Relaxed structures from a DFT study of an ordered alloy with Ga on 1 of 6 Al sites in AlN (P63mc); wurtzite structure, neutral Al5GaN6 cell of symmetry P31m, in shear on (10-10) along [-12-10]

They can include metastable forms, forms that only their symmetry keeps from distorting, and reference structures, such as a clean host or a free molecule. Many lattices were held, and may come from another functional.

The crystal with its guest (Al5GaN6), relaxed in r2SCAN with the lattice free:
{"group": "P31m", "cell": {"a": 5.399, "c": 5.018}, "sites": [["Al", "2b", "1/3", "2/3", 0.9986], ["Al", "3c", 0, 0.3356, 0.4981], ["Ga", "1a", 0, 0, 0.9988], ["N", "1a", 0, 0, 0.3905], ["N", "2b", "1/3", "2/3", 0.3769], ["N", "3c", 0, 0.3424, 0.8759]]}

The crystal with its guest (5 Al, 1 Ga and 6 N atoms), relaxed in r2SCAN with its shear strain held at 1.4% and its other strains free:
12
Lattice="0.0004 -5.0181 0 -0.0756 0 -5.3998 4.6368 0 -2.6999" pbc="T T T"
N 3.023 -3.127 -7.2
Al 3.017 -0.007 -7.199
Al 4.575 -2.519 -6.294
N 4.537 -0.623 -6.275
N 1.503 -3.058 -4.5
Ga 1.498 -0.006 -4.5
Al 3.075 -2.519 -3.594
N 3.101 -0.623 -3.575
N -0.018 -3.127 -1.801
Al -0.024 -0.007 -1.8
Al 1.544 -2.519 -0.912
N 1.537 -0.623 -0.948

The crystal with its guest (5 Al, 1 Ga and 6 N atoms), relaxed in r2SCAN with its shear strain held at 3.5% and its other strains free:
12
Lattice="0.0012 -5.0168 0 -0.189 -0.0002 -5.4051 4.5756 -0.0001 -2.7025" pbc="T T T"
N 2.88 -3.126 -7.209
Al 2.866 -0.008 -7.206
Al 4.435 -2.519 -6.3
N 4.39 -0.622 -6.279
N 1.418 -3.058 -4.507
Ga 1.407 -0.006 -4.504
Al 2.994 -2.518 -3.597
N 3.012 -0.623 -3.576
N -0.045 -3.126 -1.805
Al -0.058 -0.007 -1.803
Al 1.521 -2.518 -0.913
N 1.505 -0.623 -0.947

The crystal with its guest (5 Al, 1 Ga and 6 N atoms), relaxed in r2SCAN with its shear strain held at 7% and its other strains free:
12
Lattice="0.0027 -5.0123 0 -0.3779 -0.0016 -5.4222 4.4659 -0.0008 -2.7111" pbc="T T T"
N 2.636 -3.125 -7.238
Al 2.609 -0.01 -7.229
Al 4.195 -2.519 -6.318
N 4.137 -0.622 -6.292
N 1.275 -3.055 -4.528
Ga 1.251 -0.008 -4.521
Al 2.854 -2.518 -3.607
N 2.858 -0.623 -3.581
N -0.09 -3.123 -1.818
Al -0.117 -0.009 -1.811
Al 1.479 -2.517 -0.914
N 1.449 -0.622 -0.943

The crystal with its guest (5 Al, 1 Ga and 6 N atoms), relaxed in r2SCAN with its shear strain held at 10.5% and its other strains free:
12
Lattice="0.0045 -5.0047 0 -0.5669 -0.0026 -5.4469 4.3479 -0.0013 -2.7235" pbc="T T T"
N 2.387 -3.121 -7.281
Al 2.347 -0.013 -7.263
Al 3.946 -2.517 -6.345
N 3.876 -0.621 -6.311
N 1.13 -3.05 -4.558
Ga 1.094 -0.009 -4.545
Al 2.708 -2.515 -3.621
N 2.699 -0.623 -3.587
N -0.134 -3.118 -1.838
Al -0.175 -0.01 -1.823
Al 1.435 -2.514 -0.915
N 1.389 -0.62 -0.936

The crystal with its guest (5 Al, 1 Ga and 6 N atoms), relaxed in r2SCAN with its shear strain held at 14% and its other strains free:
12
Lattice="0.006 -4.9936 0 -0.7558 -0.0041 -5.4794 4.2216 -0.002 -2.7397" pbc="T T T"
N 2.134 -3.114 -7.338
Al 2.079 -0.016 -7.309
Al 3.69 -2.515 -6.379
N 3.605 -0.62 -6.334
N 0.981 -3.043 -4.601
Ga 0.933 -0.011 -4.575
Al 2.556 -2.512 -3.64
N 2.533 -0.621 -3.595
N -0.177 -3.11 -1.862
Al -0.234 -0.012 -1.839
Al 1.388 -2.51 -0.917
N 1.327 -0.618 -0.925

The crystal with its guest (5 Al, 1 Ga and 6 N atoms), relaxed in r2SCAN with its shear strain held at 17.5% and its other strains free:
12
Lattice="0.0081 -4.9785 0 -0.9448 -0.0066 -5.515 4.0892 -0.0033 -2.7575" pbc="T T T"
N 1.878 -3.106 -7.402
Al 1.808 -0.022 -7.361
Al 3.427 -2.512 -6.415
N 3.329 -0.618 -6.358
N 0.831 -3.033 -4.647
Ga 0.769 -0.015 -4.611
Al 2.4 -2.508 -3.66
N 2.363 -0.619 -3.602
N -0.22 -3.099 -1.892
Al -0.291 -0.015 -1.855
Al 1.34 -2.505 -0.918
N 1.263 -0.615 -0.913

The crystal with its guest (5 Al, 1 Ga and 6 N atoms), relaxed in r2SCAN with its shear strain held at 21% and its other strains free:
12
Lattice="0.0082 -4.9596 0 -1.1338 -0.0088 -5.5476 3.9538 -0.0044 -2.7738" pbc="T T T"
N 1.618 -3.095 -7.464
Al 1.537 -0.029 -7.41
Al 3.158 -2.508 -6.448
N 3.05 -0.615 -6.377
N 0.68 -3.021 -4.693
Ga 0.607 -0.019 -4.645
Al 2.238 -2.504 -3.675
N 2.191 -0.616 -3.607
N -0.265 -3.084 -1.921
Al -0.347 -0.018 -1.872
Al 1.287 -2.5 -0.917
N 1.197 -0.611 -0.899

The crystal with its guest (5 Al, 1 Ga and 6 N atoms), relaxed in r2SCAN with its shear strain held at 28% and its other strains free:
12
Lattice="0.0108 -4.9029 0 -1.5117 -0.0104 -5.606 3.6682 -0.0052 -2.803" pbc="T T T"
N 1.089 -3.052 -7.582
Al 0.994 -0.044 -7.51
Al 2.595 -2.491 -6.491
N 2.48 -0.597 -6.405
N 0.371 -2.974 -4.783
Ga 0.285 -0.026 -4.719
Al 1.898 -2.488 -3.692
N 1.835 -0.6 -3.608
N -0.352 -3.041 -1.982
Al -0.45 -0.032 -1.914
Al 1.168 -2.482 -0.902
N 1.065 -0.593 -0.865

The crystal with its guest (5 Al, 1 Ga and 6 N atoms), relaxed in r2SCAN with its shear strain held at 26.25% and its other strains free:
12
Lattice="0.0108 -4.9194 0 -1.4172 -0.011 -5.5954 3.7405 -0.0055 -2.7977" pbc="T T T"
N 1.223 -3.067 -7.557
Al 1.13 -0.041 -7.488
Al 2.74 -2.497 -6.487
N 2.625 -0.604 -6.402
N 0.448 -2.988 -4.765
Ga 0.364 -0.024 -4.703
Al 1.986 -2.493 -3.692
N 1.923 -0.606 -3.609
N -0.33 -3.055 -1.968
Al -0.427 -0.029 -1.903
Al 1.2 -2.486 -0.91
N 1.098 -0.598 -0.875

The crystal with its guest (5 Al, 1 Ga and 6 N atoms), relaxed in r2SCAN with its shear strain held at 24.5% and its other strains free:
12
Lattice="0.0108 -4.9338 0 -1.3227 -0.0087 -5.5806 3.8123 -0.0044 -2.7903" pbc="T T T"
N 1.355 -3.074 -7.528
Al 1.265 -0.034 -7.463
Al 2.881 -2.499 -6.476
N 2.766 -0.606 -6.396
N 0.527 -2.998 -4.741
Ga 0.445 -0.021 -4.683
Al 2.072 -2.496 -3.689
N 2.013 -0.608 -3.61
N -0.307 -3.065 -1.953
Al -0.401 -0.025 -1.893
Al 1.23 -2.491 -0.912
N 1.132 -0.603 -0.883

The crystal with its guest (Al5GaN6), relaxed in PBEsol with the lattice free:
{"group": "P31m", "cell": {"a": 5.411, "c": 5.027}, "sites": [["Al", "2b", "1/3", "2/3", 0.9985], ["Al", "3c", 0, 0.3354, 0.4979], ["Ga", "1a", 0, 0, 0.9991], ["N", "1a", 0, 0, 0.3896], ["N", "2b", "1/3", "2/3", 0.3771], ["N", "3c", 0, 0.3414, 0.8762]]}

The crystal with its guest (5 Al, 1 Ga and 6 N atoms), relaxed in PBEsol with its shear strain held at 1.4% and its other strains free:
12
Lattice="0.0006 -5.0267 0 -0.0758 0 -5.4126 4.6476 0 -2.7063" pbc="T T T"
N 3.03 -3.131 -7.217
Al 3.025 -0.008 -7.216
Al 4.586 -2.524 -6.309
N 4.552 -0.622 -6.293
N 1.507 -3.068 -4.511
Ga 1.502 -0.005 -4.511
Al 3.081 -2.524 -3.603
N 3.104 -0.623 -3.586
N -0.018 -3.131 -1.805
Al -0.023 -0.008 -1.805
Al 1.547 -2.524 -0.913
N 1.541 -0.622 -0.945

The crystal with its guest (5 Al, 1 Ga and 6 N atoms), relaxed in PBEsol with its shear strain held at 3.5% and its other strains free:
12
Lattice="0.0016 -5.0252 0 -0.1894 -0.0005 -5.4179 4.5861 -0.0002 -2.709" pbc="T T T"
N 2.887 -3.131 -7.226
Al 2.873 -0.009 -7.223
Al 4.446 -2.524 -6.315
N 4.404 -0.622 -6.296
N 1.422 -3.068 -4.518
Ga 1.41 -0.005 -4.515
Al 3 -2.524 -3.606
N 3.014 -0.623 -3.587
N -0.044 -3.13 -1.809
Al -0.058 -0.008 -1.808
Al 1.524 -2.524 -0.914
N 1.508 -0.622 -0.944

The crystal with its guest (5 Al, 1 Ga and 6 N atoms), relaxed in PBEsol with its shear strain held at 7% and its other strains free:
12
Lattice="0.0036 -5.0206 0 -0.3788 -0.0015 -5.4353 4.4755 -0.0008 -2.7176" pbc="T T T"
N 2.644 -3.129 -7.256
Al 2.615 -0.011 -7.247
Al 4.205 -2.523 -6.334
N 4.149 -0.621 -6.309
N 1.279 -3.065 -4.539
Ga 1.255 -0.006 -4.532
Al 2.859 -2.523 -3.616
N 2.859 -0.623 -3.592
N -0.088 -3.127 -1.823
Al -0.116 -0.009 -1.816
Al 1.482 -2.522 -0.915
N 1.451 -0.621 -0.939

The crystal with its guest (5 Al, 1 Ga and 6 N atoms), relaxed in PBEsol with its shear strain held at 10.5% and its other strains free:
12
Lattice="0.0061 -5.0125 0 -0.5682 -0.0028 -5.4616 4.3558 -0.0014 -2.7308" pbc="T T T"
N 2.396 -3.124 -7.302
Al 2.351 -0.014 -7.284
Al 3.955 -2.522 -6.361
N 3.884 -0.62 -6.329
N 1.134 -3.059 -4.573
Ga 1.095 -0.008 -4.557
Al 2.712 -2.521 -3.632
N 2.697 -0.622 -3.599
N -0.13 -3.121 -1.843
Al -0.174 -0.011 -1.828
Al 1.439 -2.519 -0.916
N 1.391 -0.62 -0.931

The crystal with its guest (5 Al, 1 Ga and 6 N atoms), relaxed in PBEsol with its shear strain held at 14% and its other strains free:
12
Lattice="0.0082 -5.0001 0 -0.7576 -0.0055 -5.4955 4.227 -0.0027 -2.7478" pbc="T T T"
N 2.142 -3.118 -7.362
Al 2.081 -0.019 -7.332
Al 3.696 -2.52 -6.397
N 3.61 -0.62 -6.353
N 0.985 -3.052 -4.617
Ga 0.933 -0.011 -4.589
Al 2.558 -2.518 -3.651
N 2.528 -0.621 -3.607
N -0.173 -3.113 -1.869
Al -0.233 -0.014 -1.844
Al 1.391 -2.515 -0.919
N 1.328 -0.617 -0.92

The crystal with its guest (5 Al, 1 Ga and 6 N atoms), relaxed in PBEsol with its shear strain held at 17.5% and its other strains free:
12
Lattice="0.0106 -4.9839 0 -0.947 -0.0078 -5.5298 4.0939 -0.0039 -2.7649" pbc="T T T"
N 1.884 -3.109 -7.426
Al 1.811 -0.025 -7.381
Al 3.43 -2.517 -6.433
N 3.332 -0.617 -6.374
N 0.837 -3.041 -4.663
Ga 0.77 -0.015 -4.623
Al 2.401 -2.514 -3.67
N 2.357 -0.619 -3.613
N -0.215 -3.101 -1.9
Al -0.29 -0.017 -1.86
Al 1.341 -2.51 -0.919
N 1.263 -0.614 -0.907

The crystal with its guest (5 Al, 1 Ga and 6 N atoms), relaxed in PBEsol with its shear strain held at 21% and its other strains free:
12
Lattice="0.0126 -4.9624 0 -1.1364 -0.0097 -5.5644 3.9559 -0.0049 -2.7822" pbc="T T T"
N 1.624 -3.095 -7.491
Al 1.538 -0.032 -7.434
Al 3.158 -2.512 -6.466
N 3.05 -0.613 -6.395
N 0.685 -3.025 -4.711
Ga 0.607 -0.019 -4.66
Al 2.238 -2.508 -3.686
N 2.181 -0.614 -3.617
N -0.257 -3.085 -1.931
Al -0.345 -0.022 -1.879
Al 1.288 -2.504 -0.917
N 1.197 -0.609 -0.892

The crystal with its guest (5 Al, 1 Ga and 6 N atoms), relaxed in PBEsol with its shear strain held at 24.5% and its other strains free:
12
Lattice="0.0147 -4.935 0 -1.3258 -0.01 -5.595 3.8149 -0.005 -2.7975" pbc="T T T"
N 1.362 -3.074 -7.553
Al 1.266 -0.038 -7.484
Al 2.88 -2.503 -6.492
N 2.764 -0.604 -6.411
N 0.533 -3.002 -4.757
Ga 0.445 -0.022 -4.695
Al 2.071 -2.499 -3.697
N 2.005 -0.606 -3.618
N -0.3 -3.063 -1.963
Al -0.397 -0.028 -1.899
Al 1.23 -2.496 -0.912
N 1.13 -0.602 -0.875

The crystal with its guest (5 Al, 1 Ga and 6 N atoms), relaxed in PBEsol with its shear strain held at 28% and its other strains free:
12
Lattice="0.0131 -4.8985 0 -1.5152 -0.0115 -5.6203 3.6683 -0.0058 -2.8101" pbc="T T T"
N 1.094 -3.046 -7.606
Al 0.998 -0.049 -7.534
Al 2.59 -2.493 -6.503
N 2.476 -0.593 -6.419
N 0.376 -2.972 -4.8
Ga 0.286 -0.028 -4.735
Al 1.891 -2.491 -3.697
N 1.823 -0.596 -3.616
N -0.345 -3.034 -1.991
Al -0.445 -0.037 -1.924
Al 1.163 -2.485 -0.899
N 1.062 -0.589 -0.858

The crystal with its guest (5 Al, 1 Ga and 6 N atoms), relaxed in PBEsol with its shear strain held at 26.25% and its other strains free:
12
Lattice="0.0132 -4.919 0 -1.4205 -0.0118 -5.6096 3.7419 -0.0059 -2.8048" pbc="T T T"
N 1.228 -3.064 -7.582
Al 1.131 -0.045 -7.51
Al 2.737 -2.5 -6.501
N 2.621 -0.601 -6.416
N 0.454 -2.991 -4.781
Ga 0.364 -0.025 -4.715
Al 1.982 -2.497 -3.7
N 1.914 -0.603 -3.618
N -0.323 -3.051 -1.978
Al -0.423 -0.032 -1.911
Al 1.198 -2.491 -0.908
N 1.096 -0.596 -0.866

The crystal with its guest (5 Al, 1 Ga and 6 N atoms), relaxed in PBEsol with its shear strain held at 22.94% and its other strains free:
12
Lattice="0.0144 -4.9476 0 -1.2414 -0.0108 -5.5831 3.8773 -0.0054 -2.7915" pbc="T T T"
N 1.48 -3.085 -7.527
Al 1.387 -0.037 -7.464
Al 3.005 -2.508 -6.482
N 2.891 -0.609 -6.406
N 0.602 -3.013 -4.738
Ga 0.516 -0.021 -4.681
Al 2.146 -2.504 -3.693
N 2.082 -0.61 -3.619
N -0.28 -3.074 -1.949
Al -0.375 -0.025 -1.891
Al 1.257 -2.5 -0.914
N 1.159 -0.604 -0.883

The crystal with its guest (Al5GaN6), relaxed in RPBE with the lattice free:
{"group": "P31m", "cell": {"a": 5.474, "c": 5.091}, "sites": [["Al", "2b", "1/3", "2/3", 0.9986], ["Al", "3c", 0, 0.3358, 0.4981], ["Ga", "1a", 0, 0, 0.9989], ["N", "1a", 0, 0, 0.3913], ["N", "2b", "1/3", "2/3", 0.3767], ["N", "3c", 0, 0.3432, 0.8756]]}

The crystal with its guest (5 Al, 1 Ga and 6 N atoms), relaxed in RPBE with its shear strain held at 1.4% and its other strains free:
12
Lattice="0.0005 -5.0912 0 -0.0766 0 -5.475 4.7015 0 -2.7375" pbc="T T T"
N 3.065 -3.174 -7.3
Al 3.059 -0.007 -7.3
Al 4.637 -2.555 -6.381
N 4.597 -0.633 -6.36
N 1.524 -3.099 -4.563
Ga 1.519 -0.006 -4.563
Al 3.119 -2.555 -3.643
N 3.148 -0.634 -3.623
N -0.018 -3.174 -1.826
Al -0.024 -0.007 -1.826
N 1.559 -0.633 -0.966
Al 1.566 -2.555 -0.926

The crystal with its guest (5 Al, 1 Ga and 6 N atoms), relaxed in RPBE with its shear strain held at 3.5% and its other strains free:
12
Lattice="0.0013 -5.09 0 -0.1916 -0.0004 -5.4802 4.6394 -0.0002 -2.7401" pbc="T T T"
N 2.92 -3.173 -7.309
Al 2.905 -0.008 -7.306
Al 4.497 -2.555 -6.387
N 4.447 -0.633 -6.364
N 1.438 -3.098 -4.569
Ga 1.426 -0.006 -4.567
Al 3.037 -2.555 -3.647
N 3.058 -0.634 -3.624
N -0.045 -3.173 -1.83
Al -0.06 -0.007 -1.828
N 1.526 -0.633 -0.965
Al 1.542 -2.555 -0.926

The crystal with its guest (5 Al, 1 Ga and 6 N atoms), relaxed in RPBE with its shear strain held at 7% and its other strains free:
12
Lattice="0.0028 -5.0859 0 -0.3832 -0.0013 -5.4971 4.5285 -0.0006 -2.7485" pbc="T T T"
N 2.673 -3.171 -7.338
Al 2.644 -0.009 -7.329
Al 4.254 -2.555 -6.405
N 4.191 -0.632 -6.377
N 1.293 -3.096 -4.59
Ga 1.268 -0.007 -4.583
Al 2.896 -2.554 -3.657
N 2.903 -0.634 -3.628
N -0.09 -3.17 -1.843
Al -0.12 -0.008 -1.836
N 1.469 -0.633 -0.96
Al 1.501 -2.553 -0.928

The crystal with its guest (5 Al, 1 Ga and 6 N atoms), relaxed in RPBE with its shear strain held at 10.5% and its other strains free:
12
Lattice="0.0048 -5.0789 0 -0.5748 -0.0025 -5.5224 4.4089 -0.0013 -2.7612" pbc="T T T"
N 2.422 -3.168 -7.382
Al 2.378 -0.012 -7.364
Al 4.004 -2.553 -6.432
N 3.926 -0.631 -6.396
N 1.145 -3.091 -4.622
Ga 1.106 -0.008 -4.607
Al 2.749 -2.552 -3.671
N 2.74 -0.634 -3.635
N -0.135 -3.166 -1.862
Al -0.18 -0.009 -1.848
N 1.408 -0.632 -0.953
Al 1.458 -2.551 -0.93

The crystal with its guest (5 Al, 1 Ga and 6 N atoms), relaxed in RPBE with its shear strain held at 14% and its other strains free:
12
Lattice="0.0065 -5.0684 0 -0.7664 -0.005 -5.5569 4.2797 -0.0025 -2.7784" pbc="T T T"
N 2.163 -3.164 -7.443
Al 2.105 -0.016 -7.411
Al 3.743 -2.552 -6.47
N 3.651 -0.632 -6.42
N 0.995 -3.086 -4.666
Ga 0.942 -0.011 -4.639
Al 2.596 -2.549 -3.692
N 2.573 -0.633 -3.642
N -0.18 -3.159 -1.89
Al -0.24 -0.012 -1.863
Al 1.411 -2.547 -0.932
N 1.344 -0.63 -0.942

The crystal with its guest (5 Al, 1 Ga and 6 N atoms), relaxed in RPBE with its shear strain held at 17.5% and its other strains free:
12
Lattice="0.0085 -5.0546 0 -0.958 -0.0069 -5.5894 4.1478 -0.0034 -2.7947" pbc="T T T"
N 1.905 -3.156 -7.502
Al 1.831 -0.021 -7.458
Al 3.479 -2.549 -6.503
N 3.373 -0.63 -6.442
N 0.844 -3.077 -4.71
Ga 0.778 -0.013 -4.671
Al 2.439 -2.545 -3.71
N 2.401 -0.632 -3.649
N -0.223 -3.15 -1.917
Al -0.298 -0.014 -1.879
Al 1.362 -2.542 -0.933
N 1.28 -0.627 -0.93

The crystal with its guest (5 Al, 1 Ga and 6 N atoms), relaxed in RPBE with its shear strain held at 21% and its other strains free:
12
Lattice="0.0107 -5.0366 0 -1.1496 -0.0084 -5.6238 4.0096 -0.0042 -2.8119" pbc="T T T"
N 1.643 -3.145 -7.566
Al 1.555 -0.027 -7.51
Al 3.206 -2.544 -6.537
N 3.09 -0.626 -6.463
N 0.691 -3.063 -4.758
Ga 0.611 -0.015 -4.707
Al 2.277 -2.54 -3.727
N 2.225 -0.629 -3.654
N -0.267 -3.136 -1.948
Al -0.356 -0.018 -1.896
Al 1.31 -2.536 -0.932
N 1.214 -0.623 -0.916

The crystal with its guest (5 Al, 1 Ga and 6 N atoms), relaxed in RPBE with its shear strain held at 28% and its other strains free:
12
Lattice="0.0114 -4.986 0 -1.5327 -0.0104 -5.6805 3.7219 -0.0052 -2.8402" pbc="T T T"
N 1.106 -3.108 -7.681
Al 1.005 -0.04 -7.607
Al 2.639 -2.529 -6.58
N 2.514 -0.612 -6.49
N 0.377 -3.023 -4.845
Ga 0.286 -0.021 -4.778
Al 1.933 -2.526 -3.744
N 1.867 -0.616 -3.654
N -0.357 -3.097 -2.008
Al -0.461 -0.029 -1.937
Al 1.189 -2.521 -0.919
N 1.08 -0.609 -0.882

The crystal with its guest (5 Al, 1 Ga and 6 N atoms), relaxed in RPBE with its shear strain held at 24.5% and its other strains free:
12
Lattice="0.0123 -5.014 0 -1.3411 -0.01 -5.6555 3.867 -0.005 -2.8278" pbc="T T T"
N 1.376 -3.13 -7.628
Al 1.279 -0.034 -7.561
Al 2.926 -2.538 -6.564
N 2.803 -0.621 -6.48
N 0.536 -3.046 -4.804
Ga 0.447 -0.018 -4.744
Al 2.109 -2.534 -3.74
N 2.047 -0.623 -3.656
N -0.311 -3.12 -1.979
Al -0.41 -0.023 -1.916
Al 1.253 -2.529 -0.928
N 1.147 -0.618 -0.9
